Relaxed crystal structures

CdZnSn2As4 (I-4), relaxed in HSE06+D3:
{"group": "I-4", "cell": {"a": 5.92, "c": 11.75}, "sites": [["Cd", "2a", 0, 0, 0], ["Zn", "2c", 0, 0.5, 0.25], ["Sn", "2b", 0, 0, 0.5], ["Sn", "2d", 0, 0.5, 0.75], ["As", "8g", 0.2385, 0.2582, 0.3701]]}

CdZnGe2As4 (I-4), relaxed in HSE06+D3:
{"group": "I-4", "cell": {"a": 5.757, "c": 11.116}, "sites": [["Cd", "2a", 0, 0, 0], ["Zn", "2c", 0, 0.5, 0.25], ["Ge", "2b", 0, 0, 0.5], ["Ge", "2d", 0, 0.5, 0.75], ["As", "8g", 0.2391, 0.2341, 0.3703]]}

HgZnSn2As4 (I-4), relaxed in HSE06+D3:
{"group": "I-4", "cell": {"a": 5.919, "c": 11.758}, "sites": [["Hg", "2a", 0, 0, 0], ["Zn", "2c", 0, 0.5, 0.25], ["Sn", "2b", 0, 0, 0.5], ["Sn", "2d", 0, 0.5, 0.75], ["As", "8g", 0.2384, 0.2588, 0.3701]]}

CdZnSn2Sb4 (I-4), relaxed in HSE06+D3:
{"group": "I-4", "cell": {"a": 6.33, "c": 12.615}, "sites": [["Cd", "2a", 0, 0, 0], ["Zn", "2c", 0, 0.5, 0.25], ["Sn", "2b", 0, 0, 0.5], ["Sn", "2d", 0, 0.5, 0.75], ["Sb", "8g", 0.2397, 0.2624, 0.3708]]}

CdZnPb2As4 (I-4), relaxed in HSE06+D3:
{"group": "I-4", "cell": {"a": 5.988, "c": 12.048}, "sites": [["Cd", "2a", 0, 0, 0], ["Zn", "2c", 0, 0.5, 0.25], ["Pb", "2b", 0, 0, 0.5], ["Pb", "2d", 0, 0.5, 0.75], ["As", "8g", 0.238, 0.2703, 0.3702]]}

HgZnGe2As4 (I-4), relaxed in HSE06+D3:
{"group": "I-4", "cell": {"a": 5.748, "c": 11.147}, "sites": [["Hg", "2a", 0, 0, 0], ["Zn", "2c", 0, 0.5, 0.25], ["Ge", "2b", 0, 0, 0.5], ["Ge", "2d", 0, 0.5, 0.75], ["As", "8g", 0.2389, 0.2349, 0.3702]]}
